Relaxed structures: Ba2PN3

In Ba2PN3, one Ba atom in 12 (11-fold site) was replaced by Sr or Pb. All runs used one cell of 36 atoms, in which the atoms and the lattice relaxed.

Ba2PN3 (P-1), relaxed in r2SCAN+rVV10:
{"group": "P-1", "cell": {"a": 5.899, "b": 6.178, "c": 6.945, "alpha": 72.75, "beta": 66.51, "gamma": 62.4}, "sites": [["Ba", "2i", 0.074, 0.1936, 0.1609], ["Ba", "2i", 0.3284, 0.5633, 0.3025], ["N", "2i", 0.1817, 0.3372, 0.727], ["N", "2i", 0.3149, 0.9619, 0.4978], ["N", "2i", 0.3912, 0.8476, 0.8882], ["P", "2i", 0.3743, 0.0548, 0.6803]]}

Sr substituting for Ba (11-fold site) in Ba2PN3 (P-1), 1 in 12, relaxed in HSE06:
36
Lattice="0.0349 4.616 -6.3136 0.1508 -6.322 -6.258 -8.7868 -5.4753 0.0874" pbc="T T T"
Sr -7.123 -5.993 -11.561
N -1.106 -3.325 -10.85
Ba -4.203 -3.858 -10.607
P -1.24 -1.73 -10.571
N -2.516 -1.417 -9.456
N -0.095 -1.091 -9.452
N -5.474 -6.865 -9.395
P -4.308 -6.263 -8.255
P -1.372 -0.816 -8.315
Ba -1.346 -4.198 -8.159
Ba -7.256 -4.184 -8.141
N -1.532 0.767 -7.995
N -4.46 -4.68 -7.932
Ba -7.207 -7.514 -7.2
Ba -4.29 -2.037 -7.248
N -4.222 -7.228 -6.958
N -1.299 -1.778 -7.015
N -7.228 -1.769 -6.866
N -1.326 -5.398 -5.572
N -4.463 0.092 -5.568
N -7.277 -5.437 -5.453
Ba -1.39 0.314 -5.28
Ba -4.304 -5.137 -5.225
N -7.091 -8.004 -4.488
N -4.178 -2.443 -4.532
Ba -1.318 -3.033 -4.357
Ba -7.244 -2.971 -4.341
P -4.358 -0.854 -4.255
P -7.215 -6.409 -4.161
N -3.204 -0.202 -3.138
N -8.471 -6.104 -3.02
N -6.054 -5.833 -3.016
P -7.315 -5.472 -1.891
Ba -4.433 -3.321 -1.845
N -7.438 -3.876 -1.604
Ba -1.466 -1.2 -0.993

Sr substituting for Ba (11-fold site) in Ba2PN3 (P-1), 1 in 12, relaxed in PBEsol:
36
Lattice="0.0482 4.5795 -6.2681 0.1685 -6.293 -6.2284 -8.707 -5.4381 0.1013" pbc="T T T"
Sr -7.028 -5.965 -11.456
N -1.023 -3.338 -10.797
Ba -4.127 -3.825 -10.542
P -1.191 -1.739 -10.518
N -2.483 -1.478 -9.39
N -0.055 -1.054 -9.397
N -5.415 -6.87 -9.334
P -4.254 -6.23 -8.186
P -1.348 -0.823 -8.249
Ba -7.186 -4.183 -8.062
Ba -1.329 -4.193 -8.109
N -4.433 -4.642 -7.867
N -1.548 0.763 -7.935
Ba -7.121 -7.487 -7.167
Ba -4.228 -2.035 -7.21
N -4.154 -7.202 -6.884
N -1.255 -1.789 -6.941
N -7.136 -1.778 -6.785
N -1.314 -5.361 -5.566
N -4.419 0.104 -5.546
N -7.206 -5.402 -5.443
Ba -4.246 -5.099 -5.17
Ba -1.371 0.315 -5.228
N -6.978 -7.979 -4.462
N -4.088 -2.444 -4.507
Ba -7.149 -2.963 -4.3
Ba -1.278 -3.001 -4.341
P -4.3 -0.851 -4.23
P -7.13 -6.378 -4.144
N -3.153 -0.164 -3.105
N -8.401 -6.104 -2.996
N -5.974 -5.755 -2.997
P -7.251 -5.436 -1.858
Ba -4.401 -3.308 -1.819
N -7.403 -3.836 -1.568
Ba -1.448 -1.199 -1.002

Sr substituting for Ba (11-fold site) in Ba2PN3 (P-1), 1 in 12, relaxed in r2SCAN:
36
Lattice="0.0302 4.6261 -6.341 0.1369 -6.3272 -6.2788 -8.8017 -5.4907 0.0788" pbc="T T T"
Sr -7.158 -5.994 -11.599
N -1.147 -3.322 -10.894
Ba -4.227 -3.842 -10.654
P -1.26 -1.723 -10.618
N -2.538 -1.392 -9.495
N -0.099 -1.103 -9.493
N -5.507 -6.854 -9.437
P -4.325 -6.272 -8.288
P -1.38 -0.814 -8.347
Ba -7.277 -4.209 -8.178
Ba -1.359 -4.218 -8.189
N -4.46 -4.685 -7.964
N -1.522 0.773 -8.027
Ba -4.303 -2.048 -7.289
Ba -7.229 -7.536 -7.241
N -4.248 -7.243 -6.991
N -1.317 -1.781 -7.046
N -7.251 -1.777 -6.9
N -1.331 -5.397 -5.592
N -4.474 0.096 -5.597
N -7.293 -5.447 -5.478
Ba -1.399 0.326 -5.295
Ba -4.323 -5.137 -5.241
N -4.211 -2.448 -4.557
N -7.128 -8.025 -4.513
Ba -7.263 -2.963 -4.365
Ba -1.336 -3.015 -4.375
P -4.376 -0.853 -4.282
P -7.238 -6.425 -4.186
N -3.207 -0.219 -3.158
N -8.496 -6.107 -3.038
N -6.065 -5.864 -3.034
P -7.327 -5.488 -1.901
Ba -4.439 -3.349 -1.855
N -7.437 -3.888 -1.615
Ba -1.471 -1.21 -1.005

Sr substituting for Ba (11-fold site) in Ba2PN3 (P-1), 1 in 12, relaxed in r2SCAN+rVV10:
36
Lattice="0.0298 4.6054 -6.3182 0.1336 -6.3035 -6.2596 -8.7403 -5.4701 0.0753" pbc="T T T"
Sr -7.116 -5.97 -11.555
N -1.148 -3.315 -10.862
Ba -4.199 -3.815 -10.622
P -1.254 -1.716 -10.586
N -2.531 -1.384 -9.463
N -0.091 -1.105 -9.461
N -5.48 -6.822 -9.41
P -4.296 -6.252 -8.26
P -1.371 -0.814 -8.316
Ba -1.355 -4.217 -8.164
Ba -7.231 -4.212 -8.149
N -1.508 0.772 -7.996
N -4.421 -4.666 -7.937
Ba -4.273 -2.049 -7.269
Ba -7.178 -7.52 -7.225
N -4.223 -7.223 -6.963
N -1.311 -1.781 -7.015
N -7.202 -1.781 -6.874
N -1.32 -5.369 -5.581
N -4.439 0.101 -5.586
N -7.241 -5.425 -5.473
Ba -1.392 0.332 -5.274
Ba -4.294 -5.11 -5.222
N -7.083 -8.001 -4.505
N -4.189 -2.444 -4.546
Ba -1.33 -2.985 -4.363
Ba -7.21 -2.945 -4.348
P -4.346 -0.85 -4.272
P -7.189 -6.402 -4.181
N -3.174 -0.227 -3.147
N -8.446 -6.082 -3.034
N -6.015 -5.844 -3.03
P -7.277 -5.47 -1.895
Ba -4.407 -3.353 -1.851
N -7.383 -3.872 -1.608
Ba -1.462 -1.211 -1.005

Pb substituting for Ba (11-fold site) in Ba2PN3 (P-1), 1 in 12, relaxed in HSE06 (doubtful: the result may have an error that comes from the set-up or the analysis):
36
Lattice="0.0953 4.616 -6.306 0.1607 -6.3973 -6.3074 -8.8619 -5.5536 0.1136" pbc="T T T"
Pb -6.888 -6.235 -11.861
N -1.054 -3.454 -10.876
Ba -4.205 -4.002 -10.674
P -1.252 -1.869 -10.561
N -2.525 -1.653 -9.403
N -0.128 -1.227 -9.422
N -5.404 -7.232 -9.336
P -4.314 -6.433 -8.264
P -1.383 -0.945 -8.299
Ba -7.28 -4.331 -8.194
Ba -1.366 -4.264 -8.222
N -4.588 -4.856 -7.98
N -1.568 0.65 -8.024
Ba -4.289 -2.144 -7.246
Ba -7.229 -7.616 -7.113
N -1.281 -1.873 -6.968
N -4.147 -7.363 -6.949
N -7.176 -1.771 -6.91
N -1.518 -5.547 -5.561
N -7.366 -5.369 -5.486
N -4.58 -0.022 -5.527
Ba -1.372 0.251 -5.281
Ba -4.307 -5.232 -5.243
Ba -1.15 -3.213 -4.462
N -4.018 -2.515 -4.55
N -6.996 -7.865 -4.411
P -7.229 -6.296 -4.173
Ba -7.334 -2.917 -4.249
P -4.335 -0.97 -4.204
N -3.219 -0.195 -3.134
N -8.512 -6.021 -3.017
N -6.105 -5.604 -3.037
P -7.367 -5.437 -1.932
Ba -4.407 -3.368 -1.944
N -7.522 -3.861 -1.512
Ba -1.492 -1.228 -0.972

Pb substituting for Ba (11-fold site) in Ba2PN3 (P-1), 1 in 12, relaxed in PBEsol (doubtful: the result may have an error that comes from the set-up or the analysis):
36
Lattice="0.0906 4.5767 -6.2642 0.1806 -6.3559 -6.2747 -8.754 -5.4923 0.118" pbc="T T T"
Pb -6.826 -6.149 -11.742
N -0.999 -3.444 -10.822
Ba -4.123 -3.952 -10.611
P -1.202 -1.851 -10.515
N -2.493 -1.649 -9.355
N -0.081 -1.181 -9.369
N -5.342 -7.174 -9.289
P -4.247 -6.372 -8.199
Ba -1.352 -4.252 -8.156
P -1.355 -0.926 -8.24
Ba -7.205 -4.301 -8.128
N -1.552 0.675 -7.962
N -4.517 -4.787 -7.914
Ba -4.232 -2.132 -7.214
Ba -7.122 -7.563 -7.099
N -4.093 -7.315 -6.881
N -1.252 -1.864 -6.908
N -7.105 -1.776 -6.834
N -1.461 -5.482 -5.564
N -7.269 -5.323 -5.475
N -4.495 0.004 -5.513
Ba -4.247 -5.178 -5.189
Ba -1.363 0.263 -5.232
N -3.954 -2.509 -4.523
N -6.881 -7.842 -4.407
Ba -1.126 -3.15 -4.435
P -7.13 -6.266 -4.163
Ba -7.221 -2.885 -4.229
P -4.272 -0.953 -4.186
N -3.156 -0.172 -3.097
N -8.427 -6.027 -3.002
N -6.009 -5.557 -3.013
P -7.289 -5.402 -1.906
Ba -4.367 -3.351 -1.905
N -7.467 -3.815 -1.512
Ba -1.459 -1.228 -0.987

Pb substituting for Ba (11-fold site) in Ba2PN3 (P-1), 1 in 12, relaxed in r2SCAN (doubtful: the result may have an error that comes from the set-up or the analysis):
36
Lattice="0.0892 4.6239 -6.3315 0.156 -6.4026 -6.3286 -8.8621 -5.5592 0.1083" pbc="T T T"
Pb -6.909 -6.22 -11.901
N -1.076 -3.456 -10.919
Ba -4.212 -3.981 -10.718
P -1.259 -1.866 -10.607
N -0.124 -1.233 -9.46
N -5.422 -7.217 -9.374
N -2.538 -1.635 -9.445
P -4.318 -6.433 -8.291
P -1.385 -0.941 -8.333
Ba -7.292 -4.353 -8.231
Ba -1.378 -4.29 -8.246
N -1.556 0.658 -8.057
N -4.574 -4.85 -8.008
Ba -4.297 -2.153 -7.284
Ba -7.233 -7.63 -7.154
N -4.164 -7.369 -6.974
N -1.292 -1.873 -7
N -7.194 -1.775 -6.941
N -1.506 -5.546 -5.585
N -7.364 -5.373 -5.508
N -4.57 -0.012 -5.549
Ba -4.315 -5.222 -5.253
Ba -1.387 0.26 -5.294
N -4.039 -2.517 -4.565
Ba -1.149 -3.194 -4.483
N -7.021 -7.882 -4.434
Ba -7.335 -2.903 -4.27
P -7.238 -6.308 -4.196
P -4.342 -0.965 -4.222
N -3.212 -0.204 -3.142
N -8.524 -6.024 -3.032
N -6.103 -5.63 -3.049
P -7.37 -5.449 -1.942
Ba -4.411 -3.387 -1.944
N -7.514 -3.866 -1.532
Ba -1.482 -1.243 -0.988

Pb substituting for Ba (11-fold site) in Ba2PN3 (P-1), 1 in 12, relaxed in r2SCAN+rVV10 (doubtful: the result may have an error that comes from the set-up or the analysis):
36
Lattice="0.0829 4.6032 -6.309 0.1578 -6.3734 -6.3055 -8.7866 -5.527 0.1056" pbc="T T T"
Pb -6.879 -6.174 -11.845
N -1.068 -3.439 -10.885
Ba -4.173 -3.943 -10.681
P -1.241 -1.849 -10.577
N -2.524 -1.612 -9.421
N -0.108 -1.22 -9.427
N -5.39 -7.162 -9.343
P -4.277 -6.398 -8.257
P -1.373 -0.931 -8.304
Ba -7.239 -4.349 -8.206
Ba -1.373 -4.285 -8.213
N -4.518 -4.813 -7.974
N -1.539 0.667 -8.026
Ba -4.265 -2.147 -7.263
Ba -7.171 -7.599 -7.139
N -1.287 -1.864 -6.973
N -4.134 -7.335 -6.942
N -7.148 -1.771 -6.907
N -1.469 -5.508 -5.579
N -7.296 -5.346 -5.497
N -4.525 0.001 -5.537
Ba -1.384 0.271 -5.274
Ba -4.278 -5.184 -5.229
Ba -1.143 -3.152 -4.463
N -4.019 -2.507 -4.549
N -6.972 -7.859 -4.427
Ba -7.264 -2.883 -4.257
P -7.179 -6.284 -4.187
P -4.309 -0.952 -4.211
N -3.174 -0.207 -3.127
N -8.465 -5.998 -3.026
N -6.042 -5.616 -3.037
P -7.31 -5.428 -1.932
Ba -4.379 -3.381 -1.926
N -7.451 -3.845 -1.529
Ba -1.46 -1.247 -0.993
